Relaxed structures: Pm-3m TlBr(110) on R-3m KSmS2(10-14)

3 cells of TlBr(110) on 2 of KSmS2(10-14), with [001] along [1-210]; the film is strained by +4.1% and +3.8% in the plane and −3.2% along its normal. The learned potential PET-MAD placed the film on the substrate, for up to three pairs of terminations. DFT then relaxed up to 6 Å on each side of the interface, with the rest of the substrate held and the rest of the film rigid, and the same atoms of each slab alone.

The interface (21 Br, 14 K, 28 S, 14 Sm and 21 Tl atoms), relaxed in r2SCAN+rVV10:
98
Lattice="4.1143 0 0 0 17.3967 0 0 0 51.2" pbc="T T F"
K 0.004 5.795 6.886
S 2.059 8.332 6.864
K 0.004 14.493 6.886
S 2.059 17.031 6.864
Sm 0 1.358 7.236
S 2.057 3.274 7.21
Sm 0 10.056 7.236
S 2.057 11.972 7.21
S 4.114 1.486 9.868
K 2.057 7.685 9.941
S 4.114 10.185 9.868
K 2.057 16.383 9.941
Sm 2.057 3.388 9.951
Sm 2.057 12.087 9.951
S 4.113 5.24 10.132
S 4.113 13.938 10.132
S 2.057 3.343 12.714
S 2.057 12.041 12.714
K 0 0.914 12.88
Sm 0 5.263 12.88
K 0 9.612 12.88
Sm 0 13.962 12.88
S 2.057 7.184 13.046
S 2.057 15.882 13.046
S 0 5.289 15.699
S 0 13.987 15.699
K 2.057 2.86 15.865
Sm 2.057 7.209 15.865
K 2.057 11.559 15.865
Sm 2.057 15.908 15.865
S 0 0.431 16.03
S 0 9.13 16.03
S 2.057 7.235 18.684
S 2.057 15.933 18.684
Sm 0 0.457 18.849
K 0 4.806 18.849
Sm 0 9.155 18.849
K 0 13.505 18.849
S 2.057 2.377 19.015
S 2.057 11.076 19.015
S 0 0.442 21.637
S 0 9.163 21.702
Sm 2.057 2.359 21.796
K 2.058 15.452 21.784
K 2.058 6.699 21.876
Sm 2.058 11.063 21.864
S 0 4.286 21.986
S 0.001 12.991 22.008
S 2.057 2.311 24.53
S 2.058 11.194 24.748
K 0.001 0.056 24.793
Sm 0 4.178 24.757
Sm 0.001 13.155 24.755
K 0.001 8.585 24.892
S 2.058 15.027 24.884
S 2.058 6.058 25.053
Br 4.11 3.115 27.603
Tl 2.06 15.945 27.717
Br 0.001 13.524 27.796
Tl 2.056 5.677 27.965
Br 4.113 8.338 28.039
Tl 2.058 10.818 28.023
Tl 2.002 2.43 30.377
Br 0.005 16.701 30.464
Tl 2.052 7.985 30.726
Br 0.001 11.054 30.739
Br 4.112 5.169 30.799
Tl 2.053 13.86 30.773
Br 0.001 2.29 33.321
Tl 2.058 5.19 33.321
Br 0.001 8.089 33.321
Tl 2.058 10.989 33.321
Br 0.001 13.888 33.321
Tl 2.058 16.788 33.321
Tl 2.058 2.29 36.027
Br 0.001 5.19 36.027
Tl 2.058 8.089 36.027
Br 0.001 10.989 36.027
Tl 2.058 13.888 36.027
Br 0.001 16.788 36.027
Br 0.001 2.29 38.733
Tl 2.058 5.19 38.733
Br 0.001 8.089 38.733
Tl 2.058 10.989 38.733
Br 0.001 13.888 38.733
Tl 2.058 16.788 38.733
Tl 2.044 2.236 41.613
Br 4.113 5.239 41.629
Tl 2.044 8.035 41.613
Br 4.113 11.038 41.629
Tl 2.044 13.834 41.613
Br 4.113 16.837 41.629
Br 4.104 2.471 44.33
Tl 2.062 5.016 44.3
Br 4.104 8.27 44.33
Tl 2.062 10.815 44.3
Br 4.104 14.069 44.33
Tl 2.062 16.614 44.3

The strained slab of Pm-3m TlBr(110) alone (21 Br and 21 Tl atoms), relaxed in r2SCAN+rVV10:
42
Lattice="4.1143 0 0 0 17.3967 0 0 0 30.24" pbc="T T F"
Br 4.113 2.414 7.048
Br 0.005 8.213 7.042
Br 0 14.008 7.042
Tl 2.057 4.924 7.091
Tl 2.071 10.724 7.086
Tl 2.066 16.52 7.084
Tl 2.053 2.162 9.668
Br 0.004 5.193 9.672
Tl 2.053 7.956 9.667
Br 0.006 10.99 9.67
Tl 2.046 13.756 9.666
Br 0.006 16.791 9.669
Br 0.006 2.235 12.416
Tl 2.063 5.134 12.416
Br 0.006 8.033 12.416
Tl 2.063 10.933 12.416
Br 0.006 13.832 12.416
Tl 2.063 16.732 12.416
Tl 2.063 2.235 15.121
Br 0.006 5.134 15.121
Tl 2.063 8.033 15.121
Br 0.006 10.933 15.121
Tl 2.063 13.832 15.121
Br 0.006 16.732 15.121
Br 0.006 2.235 17.827
Tl 2.063 5.134 17.827
Br 0.006 8.033 17.827
Tl 2.063 10.933 17.827
Br 0.006 13.832 17.827
Tl 2.063 16.732 17.827
Tl 2.05 2.181 20.707
Br 0.004 5.183 20.723
Tl 2.05 7.979 20.707
Br 0.004 10.982 20.723
Tl 2.05 13.778 20.707
Br 0.004 16.781 20.723
Br 4.11 2.415 23.424
Tl 2.067 4.96 23.395
Br 4.11 8.214 23.424
Tl 2.067 10.759 23.395
Br 4.11 14.013 23.424
Tl 2.067 16.558 23.395
